Relaxed point defects in Al2Zn3S6 (C2)

Each is one defect in a periodic cell, named by the atoms that it adds and removes. Nearby atoms may have rearranged, and its site needn't be the most stable one. Unless it was free, the lattice is the bulk crystal's, which may come from another functional.

Al in place of one S atom (Al11S29Zn15, charge +5), relaxed in r2SCAN:
55
Lattice="-2.7081 7.8347 5.3212 2.7081 7.8347 -5.3212 -10.7423 0 -5.3466" pbc="T T T"
Zn -8.147 5.462 -8.019
Al -5.421 7.953 -7.992
S -9.438 4.014 -6.765
S -4.009 9.23 -6.672
S -6.696 6.698 -6.61
S -9.069 9.559 -6.509
Zn -8.039 2.734 -5.453
Al -2.557 7.786 -5.255
Al -8.149 7.955 -5.277
Zn -5.218 5.318 -5.244
Zn -8.386 13.318 -5.118
Zn -5.135 10.124 -4.813
S -9.468 1.303 -4.098
S -9.468 6.673 -4.053
S 1.448 6.976 -4.064
S -6.758 4.024 -3.981
S -4.053 6.788 -3.974
S -1.3 9.228 -3.984
S -1.31 4.036 -3.947
S -9.458 11.795 -3.863
S -3.931 11.773 -3.864
S -6.744 14.489 -3.929
S -6.811 9.073 -3.81
Al 1.618 9.321 -3.344
Zn -7.835 5.753 -2.87
Al -5.353 2.725 -2.777
Zn -2.645 5.517 -2.645
Al -8.097 10.468 -2.58
Al -2.624 10.431 -2.523
Zn -5.275 13.147 -2.503
S -11.917 6.526 -1.557
S -1.26 1.318 -1.452
S -4.113 4.039 -1.469
S -9.453 9.137 -1.376
S -3.95 14.616 -1.39
S -1.262 6.717 -1.309
S -3.985 9.105 -1.337
S -6.721 11.769 -1.332
S -1.343 11.853 -1.302
S -6.796 6.625 -1.145
Zn -2.763 2.691 -0.233
Zn -0.07 5.282 0.006
Al -2.666 7.828 0.035
Al -8.083 8 0.003
Zn -5.297 10.412 0.035
Zn -0.118 10.429 0.047
Zn -2.752 13.256 -0.016
Zn -5.307 5.374 0.057
S -1.345 3.693 1.295
S -4.002 6.641 1.381
S -1.354 9.106 1.414
S -6.76 9.166 1.402
Zn -2.66 5.202 2.533
Al -2.682 10.477 2.576
Al -2.559 7.779 4.959

Al in place of one S atom (Al11S29Zn15, charge -1), loosely relaxed in r2SCAN:
55
Lattice="-2.7081 7.8347 5.3212 2.7081 7.8347 -5.3212 -10.7423 0 -5.3466" pbc="T T T"
Al -6.331 8.624 -8.957
Zn -8.153 5.318 -7.996
Al -7.907 10.258 -7.888
S -6.716 6.764 -6.825
S -9.367 3.812 -6.656
S -3.986 9.185 -6.739
S -9.474 9.162 -6.627
Zn -5.343 5.449 -5.44
Al -8.1 7.881 -5.396
Al -2.656 7.863 -5.383
Zn -5.384 10.475 -5.375
Zn -8.116 13.227 -5.389
Zn -10.725 5.254 -5.343
Al -10.667 15.451 -5.248
Zn -7.953 2.331 -5.14
S -9.38 6.626 -4.077
S -4.012 6.693 -4.063
S -6.592 4.063 -4.023
S 1.208 6.503 -4.016
S -6.72 9.119 -4.046
S -1.381 9.118 -3.989
S -9.386 11.785 -3.959
S -6.817 14.585 -4.025
S -1.347 3.835 -3.901
S -4.015 11.755 -3.947
Al -5.375 2.653 -2.741
Zn -8.055 5.377 -2.703
Zn -2.689 5.385 -2.697
Al -8.027 10.417 -2.748
Al -2.711 10.37 -2.678
Zn -5.403 13.261 -2.733
S -12.138 6.547 -1.486
S -9.319 9.117 -1.511
S -6.728 11.783 -1.451
S -4.022 3.905 -1.391
S -4.022 9.08 -1.375
S -1.413 11.719 -1.414
S -4.035 14.483 -1.377
S -1.253 1.187 -1.282
S -9.436 4.026 -1.34
S -6.728 6.638 -1.317
S -1.337 6.601 -1.308
Al -8.111 7.878 -0.078
Zn -2.614 2.523 0.004
Zn -5.383 5.311 -0.033
Al -2.697 7.797 0.002
Zn -5.4 10.394 -0.028
Zn -2.791 13.078 -0.033
Zn -0.068 10.432 0.065
S -4.057 6.594 1.299
S -6.803 9.127 1.319
S -1.238 3.801 1.393
S -1.417 9.09 1.377
Zn -2.684 5.242 2.562
Al -2.697 10.337 2.743

Al in place of one S atom (Al11S29Zn15, charge -3), loosely relaxed in r2SCAN:
55
Lattice="-2.7081 7.8347 5.3212 2.7081 7.8347 -5.3212 -10.7423 0 -5.3466" pbc="T T T"
Al -8.036 7.815 -10.587
Zn -7.948 5.225 -8.041
Al -8.053 10.448 -8.009
S -6.637 6.567 -6.778
S -9.321 9.095 -6.814
S -9.433 3.949 -6.707
S -3.97 9.129 -6.716
Zn -5.321 5.22 -5.476
Zn -10.415 5.918 -5.461
Al -2.689 7.825 -5.358
Zn -5.453 10.387 -5.374
Al -8.145 7.499 -5.281
Zn -7.968 13.028 -5.301
Zn -8.075 2.686 -5.225
S -4.09 6.644 -4.096
S -6.637 8.964 -4.088
S -9.426 1.286 -3.956
S 1.363 6.556 -3.974
S -1.385 9.113 -3.993
S -9.372 11.547 -4.01
S -6.684 14.392 -3.957
S -1.338 3.928 -3.918
S -6.671 4.005 -3.876
S -4.013 11.724 -3.946
Al -9.975 7.156 -3.489
Al -8.696 9.394 -3.318
Zn -8.014 5.879 -2.913
Al -5.375 2.603 -2.669
Zn -2.76 5.415 -2.722
Al -2.71 10.38 -2.684
Zn -5.419 13.094 -2.534
S -9.383 3.932 -1.454
S -1.422 6.715 -1.453
S -4.041 3.936 -1.372
S -4.017 9.137 -1.35
S -6.761 11.641 -1.429
S -1.372 11.733 -1.435
S -1.301 1.253 -1.321
S -4.006 14.466 -1.316
S -12.09 6.59 -1.211
S -6.603 6.707 -1.196
S -9.335 9.193 -1.098
Zn 0.02 10.326 -0.131
Zn -2.658 2.598 0.045
Al -2.711 7.818 -0.032
Zn -5.462 10.448 -0.031
Zn -2.686 13.135 -0.003
Zn -5.365 5.313 0.075
Al -8.032 7.8 0.099
S -1.296 3.941 1.332
S -1.491 9.195 1.329
S -3.986 6.629 1.361
S -6.716 9.12 1.45
Zn -2.581 5.347 2.644
Al -2.735 10.446 2.717

Al in place of one S atom (Al11S29Zn15, charge +2, atomic moments summing to 0.4 μB), relaxed in r2SCAN:
55
Lattice="-2.7081 7.8347 5.3212 2.7081 7.8347 -5.3212 -10.7423 0 -5.3466" pbc="T T T"
Al -8.06 10.281 -8.061
Zn -8.085 5.45 -7.946
S -3.993 9.028 -6.721
S -9.421 9.101 -6.725
S -6.763 11.64 -6.737
S -9.448 3.982 -6.647
S -6.953 6.627 -6.358
Zn -8.141 2.536 -5.364
Zn -10.687 10.521 -5.442
Zn -8.011 13.104 -5.358
Zn -5.372 5.377 -5.276
Al -2.665 7.782 -5.332
Zn -5.309 10.324 -5.334
Zn -10.809 5.46 -5.11
Al -8.251 7.983 -5.115
S 1.424 6.632 -4.111
S -6.729 14.448 -4.058
S -9.388 1.168 -3.995
S -6.675 3.792 -4.002
S -4.015 6.638 -3.967
S -1.342 9.064 -3.983
S -3.995 11.745 -3.989
S -6.709 9.152 -3.912
S -9.405 11.81 -3.942
Al -10.39 7.53 -3.319
Al -5.345 2.442 -2.694
Zn -2.638 5.338 -2.68
Al -2.656 10.388 -2.729
Al -8.037 10.469 -2.713
Zn -5.359 13.201 -2.68
Zn -7.82 4.976 -2.426
S -11.956 6.618 -1.518
S -9.423 9.031 -1.503
S -1.271 1.215 -1.448
S -4.032 3.841 -1.448
S -6.694 6.615 -1.434
S -3.983 9.14 -1.399
S -6.782 11.795 -1.377
S -1.366 11.778 -1.442
S -4.01 14.488 -1.37
S -1.265 6.634 -1.345
Zn -2.692 2.473 -0.064
Zn -5.336 5.277 -0.064
Al -8.055 7.743 -0.052
Al -13.391 7.821 -0.115
Al -2.703 7.791 -0.114
Zn -2.694 13.185 -0.052
Zn -5.372 10.423 -0.043
S -4.035 6.637 1.247
S -1.343 3.808 1.35
S -6.75 9.06 1.251
S -1.311 9.119 1.303
S -3.961 11.726 1.352
Zn -2.707 5.303 2.537
Al -2.678 10.447 2.716

Al in place of one S atom (Al11S29Zn15, charge +4, atomic moments summing to 0.5 μB), loosely relaxed in r2SCAN:
55
Lattice="-2.7081 7.8347 5.3212 2.7081 7.8347 -5.3212 -10.7423 0 -5.3466" pbc="T T T"
Zn -8.139 5.343 -8.022
Al -5.396 7.946 -8.011
S -9.445 3.965 -6.718
S -3.987 9.212 -6.674
S -6.682 6.673 -6.64
S -9.041 9.59 -6.528
Zn -8.043 2.661 -5.425
Zn -5.221 5.321 -5.261
Al -2.534 7.784 -5.254
Al -8.131 7.964 -5.332
Zn -8.431 13.349 -5.11
Zn -5.116 10.112 -4.823
S -9.448 6.698 -4.09
S -9.418 1.325 -4.038
S -6.745 4.011 -3.992
S -4.04 6.775 -3.988
S 1.42 6.752 -4.012
S -1.323 9.262 -4.013
S -1.324 4.002 -3.931
S -9.409 11.751 -3.874
S -3.942 11.782 -3.883
S -6.723 14.459 -3.931
S -6.782 9.043 -3.832
Al 1.497 9.421 -3.391
Zn -7.83 5.748 -2.912
Al -5.343 2.724 -2.771
Zn -2.638 5.51 -2.648
Al -8.059 10.437 -2.594
Al -2.629 10.437 -2.551
Zn -5.267 13.14 -2.496
S -1.29 1.317 -1.469
S -4.101 4.038 -1.464
S -12.006 6.642 -1.467
S -9.429 9.122 -1.397
S -3.992 9.118 -1.353
S -3.932 14.564 -1.352
S -1.265 6.757 -1.345
S -6.712 11.752 -1.33
S -1.338 11.834 -1.337
S -6.808 6.608 -1.163
Zn -2.67 2.742 -0.211
Zn -0.094 5.318 -0.007
Zn -5.301 5.376 0.045
Al -2.67 7.844 0.017
Al -8.09 7.978 -0.004
Zn -0.092 10.423 0.014
Zn -2.695 13.2 0.036
Zn -5.3 10.395 0.051
S -1.367 3.891 1.328
S -4.054 6.711 1.359
S -6.773 9.146 1.401
S -1.349 9.117 1.387
Zn -2.692 5.331 2.568
Al -2.682 10.451 2.591
Al -2.675 7.836 5.139

Al in place of one S atom (Al11S29Zn15, charge -2, atomic moments summing to 0.4 μB), loosely relaxed in r2SCAN:
55
Lattice="-2.7081 7.8347 5.3212 2.7081 7.8347 -5.3212 -10.7423 0 -5.3466" pbc="T T T"
Al -7.916 7.792 -10.515
Al -6.258 8.577 -8.864
Al -7.881 10.219 -8.055
Zn -8.138 5.366 -8.025
S -9.404 3.866 -6.727
S -6.722 6.64 -6.686
S -3.934 9.144 -6.695
S -9.434 9.16 -6.655
Zn -5.346 5.358 -5.355
Al -2.625 7.835 -5.351
Al -8.099 7.872 -5.386
Zn -5.416 10.462 -5.442
Zn -8.12 13.235 -5.402
Zn -10.733 5.255 -5.345
Zn -8.165 2.325 -5.136
S -9.411 6.638 -4.064
S -6.621 3.999 -3.976
S 1.237 6.565 -4.033
S -3.997 6.667 -4.039
S -6.713 9.126 -4.043
S -1.341 9.101 -3.97
S -4.002 11.716 -3.977
S -9.386 11.783 -3.96
S -6.734 14.513 -4.043
S -1.354 3.866 -3.926
Al -5.377 2.614 -2.722
Zn -8.074 5.366 -2.709
Zn -2.692 5.371 -2.665
Al -8.038 10.407 -2.742
Al -2.688 10.366 -2.693
Zn -5.361 13.22 -2.74
S -9.328 9.143 -1.475
S -6.717 11.765 -1.45
S -4.036 3.895 -1.38
S -9.471 4.016 -1.385
S -12.164 6.599 -1.445
S -4.016 9.092 -1.386
S -1.408 11.722 -1.421
S -4.019 14.463 -1.368
S -1.292 1.207 -1.337
S -6.721 6.649 -1.349
S -1.344 6.618 -1.303
Al -8.104 7.872 -0.086
Zn -2.601 2.538 0.002
Zn -5.4 5.318 -0.043
Al -2.705 7.813 0
Zn -5.402 10.396 -0.029
Zn -0.03 10.424 0.029
Zn -2.739 13.103 -0.02
S -4.084 6.624 1.288
S -6.789 9.115 1.321
S -1.298 3.864 1.389
S -1.429 9.123 1.357
Zn -2.698 5.306 2.586
Al -2.726 10.365 2.718

Al in place of one Zn atom (Al11S30Zn14, charge +1), loosely relaxed in r2SCAN:
55
Lattice="-2.7081 7.8347 5.3212 2.7081 7.8347 -5.3212 -10.7423 0 -5.3466" pbc="T T T"
Al -8.04 5.308 -8.01
Al -8.044 10.404 -8.01
S -9.38 3.916 -6.765
S -6.745 6.551 -6.684
S -9.374 9.116 -6.714
S -3.986 9.082 -6.694
Zn -8.005 13.18 -5.361
Zn -8.014 2.536 -5.315
Zn -5.322 5.26 -5.336
Al -8.089 7.826 -5.348
Al -2.668 7.804 -5.33
Zn -5.34 10.387 -5.333
S -9.419 1.271 -3.969
S -9.417 6.628 -4.028
S -4.061 6.633 -4.027
S 1.403 6.555 -3.978
S -6.76 9.093 -4.001
S -1.352 9.087 -3.968
S -6.722 14.467 -3.988
S -6.69 3.907 -3.949
S -1.321 3.894 -3.925
S -3.994 11.736 -3.949
S -9.397 11.757 -3.926
Al -5.374 2.532 -2.674
Zn -8.052 5.382 -2.67
Zn -2.717 5.371 -2.663
Al -8.047 10.354 -2.654
Al -2.68 10.374 -2.68
Zn -5.34 13.206 -2.667
S -9.421 3.898 -1.403
S -4.061 3.892 -1.4
S -1.328 6.64 -1.355
S -9.382 9.08 -1.378
S -4 9.098 -1.378
S -6.721 11.716 -1.414
S -1.364 11.735 -1.397
S -1.292 1.263 -1.336
S -12.079 6.628 -1.343
S -6.7 6.648 -1.339
S -3.988 14.471 -1.316
Zn -2.705 2.569 -0.005
Zn -5.381 5.318 -0.022
Zn -0.033 5.352 0.003
Al -13.41 7.822 -0.024
Al -8.064 7.8 -0.001
Al -2.7 7.802 -0.023
Zn -5.375 10.369 -0.001
Zn -0.039 10.379 -0.018
Zn -2.72 13.101 -0.012
S -4.058 6.634 1.309
S -1.328 3.916 1.374
S -6.755 9.089 1.356
S -1.377 9.08 1.356
Al -2.71 10.355 2.633
Zn -2.707 5.378 2.651
